Relaxed structures from a DFT study of the (11-24)[1-100] symmetric tilt grain boundary in hcp Ti

They can include metastable forms and reference structures, such as a clean host or a free molecule. Learned potentials proposed many of the starting structures, and made any amorphous part.

One form of the boundary (Ti64), relaxed in r2SCAN:
64
Lattice="5.0848 0 0 0 7.4825 0 0 0 29.4301" pbc="T T T"
Ti 2.271 2.219 0.127
Ti 0.271 5.96 0.127
Ti 4.639 3.483 1.427
Ti 2.989 7.224 1.427
Ti 0.475 0.833 1.782
Ti 2.067 4.574 1.782
Ti 2.618 2.131 2.938
Ti 5.009 5.872 2.938
Ti 0.496 3.458 4.348
Ti 2.047 7.199 4.348
Ti 4.601 0.789 4.366
Ti 3.026 4.531 4.366
Ti 2.601 2.126 5.767
Ti 5.026 5.867 5.767
Ti 0.478 0.82 6.952
Ti 2.064 4.561 6.952
Ti 4.628 3.474 7.266
Ti 2.999 7.216 7.266
Ti 2.295 2.198 8.586
Ti 0.247 5.939 8.586
Ti 4.627 1.006 9.518
Ti 3.001 4.747 9.518
Ti 0.373 3.595 10.213
Ti 2.17 7.336 10.213
Ti 2.984 2.411 11.31
Ti 4.643 6.152 11.31
Ti 0.45 1.299 12.127
Ti 2.093 5.04 12.127
Ti 2.913 0.117 13.196
Ti 4.714 3.859 13.196
Ti 2.083 2.701 13.929
Ti 0.459 6.443 13.929
Ti 4.814 1.522 14.842
Ti 2.814 5.264 14.842
Ti 2.096 0.258 16.142
Ti 0.446 4 16.142
Ti 3.018 2.908 16.497
Ti 4.61 6.65 16.497
Ti 0.076 1.61 17.653
Ti 2.467 5.352 17.653
Ti 3.038 0.284 19.063
Ti 2.059 2.952 19.081
Ti 4.589 4.025 19.063
Ti 0.484 6.693 19.081
Ti 0.059 1.616 20.482
Ti 2.484 5.357 20.482
Ti 3.021 2.921 21.667
Ti 4.607 6.663 21.667
Ti 2.086 0.267 21.981
Ti 0.457 4.008 21.981
Ti 4.838 1.543 23.301
Ti 2.79 5.285 23.301
Ti 2.084 2.736 24.233
Ti 0.458 6.477 24.233
Ti 2.915 0.146 24.928
Ti 4.712 3.887 24.928
Ti 0.442 1.33 26.025
Ti 2.1 5.072 26.025
Ti 2.992 2.442 26.842
Ti 4.635 6.184 26.842
Ti 0.37 3.624 27.911
Ti 2.172 7.365 27.911
Ti 4.626 1.04 28.644
Ti 3.002 4.781 28.644

The cleaved cell (Ti64), relaxed in r2SCAN:
64
Lattice="5.0848 0 0 0 7.4825 0 0 0 42.4301" pbc="T T F"
Ti 5.034 1.335 7.049
Ti 2.585 5.046 7.048
Ti 2.146 2.626 8.467
Ti 4.682 3.736 8.504
Ti 0.415 6.38 8.464
Ti 2.966 7.462 8.507
Ti 0.015 1.309 9.725
Ti 2.535 5.046 9.726
Ti 3.037 2.632 11.18
Ti 0.493 3.726 11.199
Ti 4.594 6.376 11.174
Ti 2.052 7.465 11.195
Ti 0 1.305 12.57
Ti 2.55 5.047 12.57
Ti 2.087 2.629 13.937
Ti 4.629 3.719 13.947
Ti 0.462 6.37 13.935
Ti 3.005 7.46 13.945
Ti 0.006 1.302 15.326
Ti 2.542 5.043 15.326
Ti 3.006 2.626 16.707
Ti 0.464 3.716 16.718
Ti 4.627 6.367 16.706
Ti 2.085 7.458 16.716
Ti 0 1.299 18.092
Ti 2.549 5.04 18.092
Ti 2.082 2.621 19.47
Ti 4.625 3.713 19.483
Ti 0.466 6.362 19.47
Ti 3.008 7.455 19.482
Ti 0.008 1.294 20.859
Ti 2.539 5.035 20.859
Ti 3.007 2.615 22.229
Ti 4.626 6.356 22.229
Ti 0.466 3.707 22.253
Ti 2.082 7.448 22.253
Ti 5.076 1.285 23.626
Ti 2.557 5.026 23.626
Ti 2.086 2.604 24.98
Ti 4.627 3.697 25.033
Ti 0.462 6.346 24.98
Ti 3.006 7.438 25.033
Ti 0.024 1.272 26.392
Ti 2.523 5.013 26.392
Ti 3.01 2.588 27.725
Ti 4.622 6.329 27.724
Ti 0.468 3.677 27.823
Ti 2.079 7.419 27.822
Ti 5.042 1.252 29.165
Ti 2.591 4.991 29.164
Ti 2.062 2.559 30.435
Ti 0.485 6.303 30.43
Ti 4.616 3.646 30.621
Ti 3.016 7.387 30.617
Ti 0.121 1.219 32
Ti 2.424 4.963 31.995
Ti 3.029 2.467 33.039
Ti 4.606 6.195 33.031
Ti 0.494 3.623 33.414
Ti 2.056 7.369 33.404
Ti 4.367 0.823 34.818
Ti 3.239 4.593 34.812
Ti 1.615 2.063 35.378
Ti 0.923 5.837 35.383

The cleaved cell (Ti64, net moment 5.5 μB), relaxed in r2SCAN:
64
Lattice="5.0848 0 0 0 7.4825 0 0 0 42.4301" pbc="T T F"
Ti 0.378 3.078 7.322
Ti 2.169 6.819 7.322
Ti 2.965 1.884 8.405
Ti 4.667 5.625 8.405
Ti 0.443 0.784 8.963
Ti 2.105 4.525 8.963
Ti 4.784 3.306 9.987
Ti 2.848 7.047 9.987
Ti 2.046 2.119 10.992
Ti 0.501 5.86 10.992
Ti 4.659 1.003 11.702
Ti 2.973 4.744 11.702
Ti 0.378 3.545 12.849
Ti 2.169 7.286 12.849
Ti 3.041 2.394 13.591
Ti 4.591 6.135 13.591
Ti 0.312 1.223 14.46
Ti 2.236 4.964 14.46
Ti 4.653 3.727 15.691
Ti 2.979 7.468 15.691
Ti 2.063 2.618 16.184
Ti 0.485 6.359 16.184
Ti 4.93 1.365 17.258
Ti 2.702 5.106 17.258
Ti 2.079 0.076 18.55
Ti 0.468 3.817 18.55
Ti 3.014 2.727 18.819
Ti 4.618 6.469 18.819
Ti 0.068 1.428 20.056
Ti 2.479 5.169 20.056
Ti 3.007 0.12 21.379
Ti 4.625 3.861 21.379
Ti 2.083 2.77 21.518
Ti 0.464 6.511 21.518
Ti 5.056 1.456 22.83
Ti 2.576 5.198 22.83
Ti 2.083 0.14 24.181
Ti 0.464 3.881 24.181
Ti 3.005 2.789 24.252
Ti 4.627 6.53 24.252
Ti 0.018 1.469 25.598
Ti 2.53 5.21 25.598
Ti 3.007 0.148 26.964
Ti 2.084 2.797 26.997
Ti 4.625 3.889 26.964
Ti 0.463 6.538 26.997
Ti 5.08 1.473 28.366
Ti 2.552 5.215 28.366
Ti 2.085 0.148 29.738
Ti 0.462 3.89 29.738
Ti 3.004 2.801 29.753
Ti 4.628 6.543 29.753
Ti 0.006 1.476 31.131
Ti 2.541 5.217 31.131
Ti 3.03 0.153 32.527
Ti 2.06 2.798 32.536
Ti 4.602 3.894 32.527
Ti 0.487 6.539 32.536
Ti 5.084 1.476 33.917
Ti 2.548 5.217 33.917
Ti 2.065 0.211 35.099
Ti 3.026 2.746 35.108
Ti 0.482 3.952 35.099
Ti 4.606 6.487 35.108

The cleaved cell (Ti64), relaxed in r2SCAN under constraints:
64
Lattice="5.0848 0 0 0 7.4825 0 0 0 42.4301" pbc="T T F"
Ti 2.132 1.607 7.101
Ti 0.411 5.349 7.101
Ti 4.658 0.421 8.104
Ti 2.97 4.162 8.104
Ti 0.433 3.054 8.757
Ti 2.11 6.795 8.757
Ti 2.909 1.858 9.738
Ti 4.718 5.599 9.738
Ti 0.468 0.704 10.696
Ti 2.075 4.445 10.696
Ti 4.667 3.314 11.529
Ti 2.961 7.055 11.529
Ti 2.134 2.144 12.528
Ti 0.408 5.886 12.528
Ti 4.646 1.002 13.368
Ti 2.982 4.743 13.368
Ti 0.391 3.582 14.302
Ti 2.152 7.324 14.302
Ti 3.022 2.423 15.236
Ti 4.606 6.165 15.236
Ti 0.45 1.299 16.068
Ti 2.093 5.04 16.068
Ti 2.913 0.117 17.137
Ti 4.714 3.859 17.137
Ti 2.083 2.701 17.871
Ti 0.459 6.443 17.871
Ti 4.814 1.522 18.783
Ti 2.814 5.264 18.783
Ti 2.096 0.258 20.083
Ti 0.446 4 20.083
Ti 3.018 2.908 20.439
Ti 4.61 6.65 20.439
Ti 0.076 1.61 21.594
Ti 2.467 5.352 21.594
Ti 3.038 0.284 23.005
Ti 2.059 2.952 23.022
Ti 4.589 4.025 23.005
Ti 0.484 6.693 23.022
Ti 0.059 1.616 24.424
Ti 2.484 5.357 24.424
Ti 3.021 2.921 25.608
Ti 4.607 6.663 25.608
Ti 2.086 0.267 25.923
Ti 0.457 4.008 25.923
Ti 4.838 1.543 27.243
Ti 2.79 5.285 27.243
Ti 2.084 2.736 28.175
Ti 0.458 6.477 28.175
Ti 2.915 0.146 28.87
Ti 4.712 3.887 28.87
Ti 0.442 1.33 29.967
Ti 2.1 5.072 29.967
Ti 3.046 2.472 30.862
Ti 4.582 6.213 30.862
Ti 0.429 3.604 31.663
Ti 2.113 7.345 31.663
Ti 4.741 1.043 32.71
Ti 2.886 4.784 32.71
Ti 2.089 2.237 33.627
Ti 0.454 5.979 33.627
Ti 4.674 3.35 34.285
Ti 2.954 7.091 34.285
Ti 0.413 0.792 35.329
Ti 2.129 4.534 35.329

The cleaved cell (Ti64), relaxed in r2SCAN under constraints:
64
Lattice="5.0848 0 0 0 7.4825 0 0 0 42.4301" pbc="T T F"
Ti 0.381 3.116 7.099
Ti 2.163 6.858 7.099
Ti 2.959 1.919 8.183
Ti 4.669 5.66 8.183
Ti 0.45 0.814 8.758
Ti 2.094 4.555 8.758
Ti 4.78 3.341 9.751
Ti 2.849 7.082 9.751
Ti 2.078 2.152 10.799
Ti 0.466 5.893 10.799
Ti 4.646 1.027 11.505
Ti 2.982 4.768 11.505
Ti 0.369 3.583 12.554
Ti 2.174 7.324 12.554
Ti 3.05 2.427 13.454
Ti 4.579 6.168 13.454
Ti 0.451 1.299 14.269
Ti 2.093 5.04 14.269
Ti 2.914 0.117 15.338
Ti 4.715 3.859 15.338
Ti 2.084 2.701 16.072
Ti 0.46 6.443 16.072
Ti 4.814 1.522 16.984
Ti 2.814 5.264 16.984
Ti 2.097 0.258 18.284
Ti 0.447 4 18.284
Ti 3.018 2.908 18.64
Ti 4.61 6.65 18.64
Ti 0.077 1.61 19.795
Ti 2.467 5.352 19.795
Ti 3.039 0.284 21.205
Ti 2.059 2.952 21.223
Ti 4.59 4.025 21.205
Ti 0.485 6.693 21.223
Ti 0.059 1.616 22.624
Ti 2.484 5.357 22.624
Ti 3.021 2.921 23.809
Ti 4.607 6.663 23.809
Ti 2.086 0.267 24.123
Ti 0.457 4.008 24.123
Ti 4.838 1.543 25.443
Ti 2.79 5.285 25.443
Ti 2.085 2.736 26.375
Ti 0.459 6.477 26.375
Ti 2.916 0.146 27.07
Ti 4.713 3.887 27.07
Ti 0.443 1.33 28.167
Ti 2.101 5.072 28.167
Ti 3.055 2.461 28.982
Ti 4.574 6.202 28.982
Ti 0.368 3.617 29.867
Ti 2.176 7.359 29.867
Ti 4.647 1.064 30.93
Ti 2.981 4.806 30.93
Ti 2.074 2.187 31.629
Ti 0.47 5.929 31.629
Ti 4.783 3.378 32.677
Ti 2.846 7.119 32.677
Ti 0.449 0.852 33.675
Ti 2.094 4.594 33.675
Ti 2.96 1.957 34.244
Ti 4.669 5.698 34.244
Ti 0.378 3.155 35.331
Ti 2.165 6.896 35.331
